Relaxed surfaces of Sr3Ca2Ge2N6 (C2/c)

Miller indices refer to the conventional cell with roughly a = 10.2 Å, b = 6.4 Å, c = 13.1 Å, beta = 100.0°. A slab's termination, or an adsorbate's site, needn't be the most stable one. Unless it was free, the lattice is the bulk crystal's, which may come from another functional.

A (110) slab (8 Ca, 8 Ge, 24 N and 12 Sr atoms), relaxed in r2SCAN:
52
Lattice="6.0203 0 0 -2.1601 13.1041 0 0 0 25.1591" pbc="T T F"
Sr 4.183 9.86 7.816
N 0.029 8.464 8.004
Sr 5.055 0.122 8.188
Ge 1.447 7.391 8.26
N 0.75 1.949 8.478
N 1.217 5.64 8.515
Ca 2.346 3.607 8.551
N -0.468 12.025 8.705
Sr 4.706 6.333 8.875
N 2.844 8.146 9.128
Ge 1.852 0.745 9.293
Ca 1.043 10.089 9.477
N 3.533 1.362 9.647
N 3.006 11.138 9.943
Ca 5.38 2.603 10.225
N 3.744 4.426 10.375
Ge -1.338 11.716 10.41
Sr 1.794 6.102 11.018
N 0.979 0.38 11.085
Ca 3.856 8.937 11.118
N -0.361 10.548 11.444
Sr 1.726 12.602 11.599
N -0.797 6.858 11.702
Ge 4.778 4.986 11.795
Sr 2.319 2.63 11.866
N 0.273 3.972 12.104
N 2.691 7.992 13.055
Sr 0.646 9.334 13.293
Ge 4.207 6.978 13.365
N 3.761 5.106 13.457
Sr -0.921 12.466 13.56
N 3.326 1.416 13.715
Ca 5.129 3.027 14.041
Sr 1.171 5.862 14.141
N 1.986 11.584 14.074
Ge 4.302 0.248 14.749
N -0.779 7.538 14.785
Ca 3.605 9.361 14.934
N -0.042 0.826 15.216
N -0.568 10.602 15.512
Ca 1.922 1.876 15.682
Ge 1.113 11.219 15.866
N 0.12 3.819 16.031
Sr 4.279 5.631 16.284
N 1.272 13.044 16.454
N 1.748 6.324 16.644
Ca 0.618 8.357 16.608
N 2.215 10.015 16.681
Ge 1.517 4.573 16.899
Sr 3.93 11.843 16.971
N 2.936 3.5 17.155
Sr 4.802 2.104 17.343

A (11-1) slab (8 Ca, 8 Ge, 24 N and 12 Sr atoms), relaxed in r2SCAN:
52
Lattice="6.0203 0 0 0.4023 13.6549 0 0 0 26.0379" pbc="T T F"
Ca 2.923 3.644 7.809
N 0.966 2.449 8.207
Sr 5.22 0.494 8.749
N 3.819 5.396 8.925
Sr 1.96 7.295 9.056
Ge 1.944 1.573 9.504
N 5.472 8.228 9.478
N 3.664 2.258 9.567
N 2.108 13.345 9.648
Ca 5.596 3.603 9.667
Sr 0.514 10.637 9.732
Ge 4.908 6.473 9.962
N 2.585 9.616 10.255
N 0.382 5.637 10.681
Ge 4.183 8.856 10.778
Sr 2.481 4.452 11.095
Ca 3.523 11.756 11.115
N 5.54 12.954 11.102
N 0.999 1.935 11.229
Ge 0.804 0.009 11.317
N 3.749 7.091 11.45
N 5.172 9.945 11.881
Sr 1.191 8.078 12.034
Sr 3.862 1.268 12.102
N 2.154 13.02 12.751
Ca 5.231 5.461 12.877
Ca 6.316 11.447 13.161
N 3.373 3.888 13.287
Sr 1.263 1.985 13.936
Sr 4.336 8.829 14.004
N 0.355 6.963 14.157
N 1.778 9.816 14.588
Ge 4.321 3.244 14.721
N 4.126 1.318 14.809
N 6.008 3.954 14.935
Ca 2.004 5.152 14.923
Sr 3.046 12.456 14.943
Ge 1.344 8.051 15.26
N 5.145 11.271 15.357
N 2.942 7.292 15.783
Ge 0.619 10.435 16.076
Sr 5.012 6.271 16.306
N 3.419 3.563 16.39
Ca 5.951 13.305 16.371
N 1.46 0.995 16.471
Ge 3.181 1.679 16.534
N 6.076 8.68 16.56
Sr 3.567 9.612 16.982
N 1.708 11.512 17.113
Sr 5.925 2.759 17.289
N 4.158 0.804 17.831
Ca 2.604 13.263 18.229

A (11-2) slab (12 Ca, 12 Ge, 36 N and 18 Sr atoms), relaxed in r2SCAN:
78
Lattice="6.0203 0 0 -3.0557 16.1416 0 0 0 27.8297" pbc="T T F"
Sr 2.93 13.809 7.879
N 0.302 3.148 8.23
Ca -0.441 6.345 8.31
Sr -1.543 10.386 8.309
N 1.928 11.489 8.429
N 5.285 0.167 8.484
Ge 0.558 1.424 8.597
Sr 3.897 2.868 8.62
N 0.325 8.554 8.749
N -0.919 13.161 8.714
Ca 0.167 15.368 9.048
N 3.529 5.462 9.075
Ge 1.38 9.933 9.394
Ge 0.639 12.484 9.479
N 1.878 1.019 9.83
Ca 2.104 7.12 10.061
N 1.655 13.843 10.235
Sr 1.359 3.866 10.377
N 2.876 9.406 10.367
N 0.089 6.01 10.583
N 0.154 10.986 10.583
Ge 4.416 5.277 10.68
Ca 2.993 15.645 10.841
Sr 3.694 12.149 10.859
Sr -0.995 8.44 11.138
N 4.281 3.488 11.378
N 3.413 6.122 12.125
Sr 2.782 1.231 12.177
Ca 1.742 9.982 12.505
Sr 0.866 13.597 12.61
N -1.628 14.625 12.714
N 4.878 0.199 12.927
Ge 3.354 4.341 12.865
N 1.685 3.617 13.03
Sr 0.456 5.838 13.204
N 2.862 11.895 13.249
Ca -0.286 2.504 13.359
N -0.12 8.636 13.424
Ge -2.716 15.768 13.866
Ge -2.131 13.232 13.964
N 4.349 4.222 14.406
Ca -1.505 10.354 14.471
N 1.368 0.963 14.581
Sr 3.773 7.02 14.626
N 2.544 9.241 14.8
N -0.649 12.659 14.903
Ge 0.875 8.517 14.964
N 2.802 14.375 15.116
Sr 0.307 15.402 15.22
Ca 2.487 2.875 15.325
N 0.816 6.736 15.705
Sr 1.447 11.627 15.652
N -0.052 9.37 16.451
Sr -0.796 4.418 16.692
Sr 0.535 0.709 16.971
Ca -1.82 13.355 16.989
Ge -0.187 7.581 17.15
N 4.076 1.872 17.247
N 4.14 6.848 17.247
N 1.353 3.452 17.462
Sr 2.87 8.992 17.453
N -0.481 15.156 17.595
Ca 2.125 5.738 17.768
N 2.351 11.839 18
Ge 3.59 0.374 18.351
Ge 2.849 2.925 18.436
N 0.7 7.396 18.755
Ca 1.006 13.631 18.782
N 3.904 4.304 19.081
N 2.092 15.839 19.116
Sr 0.333 9.99 19.209
Ge 3.671 11.434 19.232
N -1.056 12.691 19.345
N 2.301 1.369 19.401
Sr -0.249 2.472 19.521
Ca 4.67 6.513 19.52
N 3.927 9.71 19.6
Sr -1.757 15.19 19.951

A (112) slab (12 Ca, 12 Ge, 36 N and 18 Sr atoms), relaxed in r2SCAN:
78
Lattice="6.0203 0 0 -1.2645 17.8971 0 0 0 27.2923" pbc="T T F"
Ca 3.567 5.185 7.995
Sr 3.008 16.589 8.07
N 4.229 7.306 8.341
N 0.528 16.11 8.378
Ca 4.5 12.363 8.528
Sr 1.735 7.872 8.588
N 3.844 14.477 8.781
N 1.481 5.411 8.967
Ge 4.662 8.881 9.075
N 3.523 10.254 9.24
Ge -0.464 14.843 9.359
Sr 0.187 3.184 9.625
N 0.281 13.167 9.759
Ge 0.553 17.237 9.866
N 0.966 0.959 10.043
N 3.976 4.12 10.053
N 0.066 8.885 10.21
Sr 1.485 11.211 10.295
N 2.322 17.411 10.415
Ge 2.409 5.03 10.533
Sr 5.315 6.357 10.698
Sr 2.399 14.695 10.74
Ca 3.01 1.895 10.764
N -0.307 15.885 11.043
Ca 4.24 17.85 11.549
N 2.79 6.469 11.716
Ca 4.507 10.386 11.684
N 1.244 4.082 11.78
Ca 1.304 8.481 12.324
N 3.071 12.42 12.281
Sr -0.204 13.607 12.341
N 0.473 10.812 12.683
N 3.859 1.68 12.853
Ge 1.63 5.562 12.979
Sr 1.115 17.146 12.998
Sr 4.658 4.129 13.1
N 0.134 6.581 13.295
Ge 2.125 11.112 13.411
N 3.142 9.591 13.527
N 2.016 15.002 13.766
Ge 3.034 13.48 13.881
N 0.269 0.115 13.997
Sr 1.765 2.567 14.192
Ge 4.792 1.134 14.313
Sr 4.043 7.447 14.295
N 2.563 5.015 14.439
N 4.685 13.78 14.609
Sr -0.658 10.985 14.951
N 2.087 12.172 15.011
Ca 3.854 16.112 14.968
N 5.178 2.613 15.512
N 3.633 0.226 15.577
Ca 0.651 14.206 15.608
Ca 0.918 6.742 15.743
N -0.555 8.708 16.25
Ca 3.412 4.8 16.528
Sr 1.108 0.338 16.595
Sr 2.759 9.898 16.553
Ge 4.014 1.665 16.759
N 2.836 7.181 16.877
Sr 3.673 13.382 16.997
N -0.928 15.707 17.082
N 2.446 2.576 17.239
N 5.456 5.737 17.25
Ge 4.605 7.356 17.426
N 4.877 11.426 17.534
Sr 0.216 3.511 17.668
Ge -0.398 9.75 17.933
N 1.635 14.339 18.052
Ge 0.496 15.712 18.218
N 4.941 1.284 18.325
N 1.315 10.116 18.512
Sr 3.424 16.72 18.704
Ca 0.658 12.23 18.764
N 4.63 8.483 18.915
N 0.929 17.287 18.951
Sr 2.15 8.004 19.223
Ca 2.856 1.51 19.297
